Relaxed structures: In0.5625Ga0.4375As0.25P0.75/Al0.1875Ga0.8125As0.5625P0.4375 on GaAs(001)

Each layer is strained to the substrate's lattice, and an alloy is one quasirandom cell.

Bulk Al0.1875Ga0.8125As0.5625P0.4375, strained in its (001) plane (3 Al, 9 As, 13 Ga and 7 P atoms), relaxed in r2SCAN+rVV10:
32
Lattice="7.9917 0 0 0 7.9917 0 0 0 10.9499" pbc="T T T"
Ga 3.994 4.05 0.639
Ga 0.001 3.997 0.683
Ga 3.953 7.942 0.699
Al 0.046 7.99 0.745
As 2.014 4.009 2.077
As 5.978 4.012 2.075
P 2.015 7.977 2.081
As 5.98 7.977 2.074
Ga 2.051 1.949 3.427
Ga 5.94 1.991 3.459
Ga 2.003 6.041 3.471
Ga 5.99 6.002 3.503
As 0.006 1.979 4.806
P 3.989 1.979 4.805
P 0.005 6.017 4.801
P 3.991 6.012 4.803
Ga 3.989 3.999 6.079
Ga 0.006 4.051 6.122
Al 7.991 7.94 6.203
Ga 3.998 7.987 6.156
As 2.014 4.009 7.508
As 5.978 4.009 7.507
P 2.013 7.975 7.498
P 5.979 7.976 7.501
Al 2.001 1.949 8.835
Ga 5.99 1.943 8.851
Ga 2.05 6.039 8.882
Ga 5.939 6.047 8.894
As 0.01 1.972 10.253
As 3.987 1.979 10.256
As 0.006 6.017 10.253
P 3.987 6.018 10.254

A superlattice of the two layers (4 Al, 19 As, 31 Ga, 13 In and 29 P atoms), relaxed in r2SCAN:
96
Lattice="7.9917 0 0 0 7.9917 0 0 0 33.9011" pbc="T T T"
In 3.973 4.011 0.747
Ga 3.971 7.973 0.692
In 0.029 4.048 0.835
In 0.021 7.952 0.772
As 5.866 7.906 2.213
As 2.123 0.005 2.295
P 5.96 4.087 2.291
P 2.041 3.996 2.365
Ga 2.056 2.043 3.704
In 5.933 2.021 3.736
Ga 2.055 5.955 3.681
Ga 5.922 5.967 3.69
P 0.001 5.986 4.883
P 0.12 2.013 5.026
P 3.977 5.975 5.113
P 3.869 2.018 5.232
Ga 3.952 4.036 6.533
In 0.034 4.051 6.512
In 0.085 7.944 6.454
Ga 3.913 7.955 6.477
P 5.887 4.015 7.881
As 5.906 7.989 7.857
P 2.102 4.115 8.001
P 2.095 7.877 7.985
In 2.029 1.996 9.401
In 5.966 2.037 9.435
Ga 2.059 5.999 9.433
In 5.941 5.973 9.473
P 0.122 5.967 10.784
P 0.01 2.039 10.903
P 3.877 6.055 10.961
As 3.986 1.922 11.098
In 0.044 7.961 12.329
In 0.054 4.043 12.44
Ga 3.945 7.895 12.442
In 3.957 4.075 12.539
As 5.929 7.858 13.844
P 6.028 4.117 13.967
As 2.055 7.979 13.984
P 1.977 3.999 14.09
In 5.986 1.998 15.337
Ga 2.009 2.021 15.394
Ga 1.991 5.963 15.398
Ga 6.002 5.978 15.392
P 0.006 6.002 16.734
P 3.99 5.987 16.711
P 0.092 1.982 16.781
P 3.909 1.997 16.794
Ga 0.018 4.001 18.056
Ga 3.978 4.018 18.058
Al 0.064 7.979 18.084
Ga 3.938 7.962 18.069
As 5.99 7.984 19.42
As 2.002 4.016 19.487
As 5.989 3.999 19.452
P 2.007 7.966 19.462
Ga 2.042 1.941 20.812
Ga 5.95 1.981 20.836
Ga 2.001 6.046 20.868
Ga 5.992 6.007 20.864
As 0.004 1.972 22.199
P 3.992 1.975 22.181
P 3.999 6.015 22.184
P 7.99 6.021 22.187
Ga 3.993 3.998 23.464
Ga 0.004 4.052 23.508
Ga 4.001 7.987 23.542
Al 7.988 7.937 23.594
As 2.014 4.009 24.893
As 5.979 4.009 24.898
P 2.011 7.973 24.888
P 5.98 7.974 24.894
Al 1.999 1.948 26.225
Ga 5.991 1.943 26.243
Ga 2.048 6.037 26.276
Ga 5.942 6.046 26.289
As 3.987 1.975 27.641
P 3.988 6.021 27.645
As 0.009 1.977 27.651
As 0.006 6.013 27.66
Ga 3.996 4.049 28.97
Ga 3.955 7.943 29.045
Al 0.043 0.002 29.092
Ga 7.989 3.993 29.052
As 2.034 4.003 30.422
As 5.954 4.011 30.435
P 2.014 7.982 30.423
As 5.98 7.977 30.43
Ga 2.067 1.946 31.785
Ga 5.913 1.988 31.825
Ga 2.008 6.042 31.803
Ga 5.977 6.005 31.87
As 0.005 2.018 33.116
P 0.022 5.984 33.11
P 3.98 1.911 33.203
P 3.966 6.077 33.172
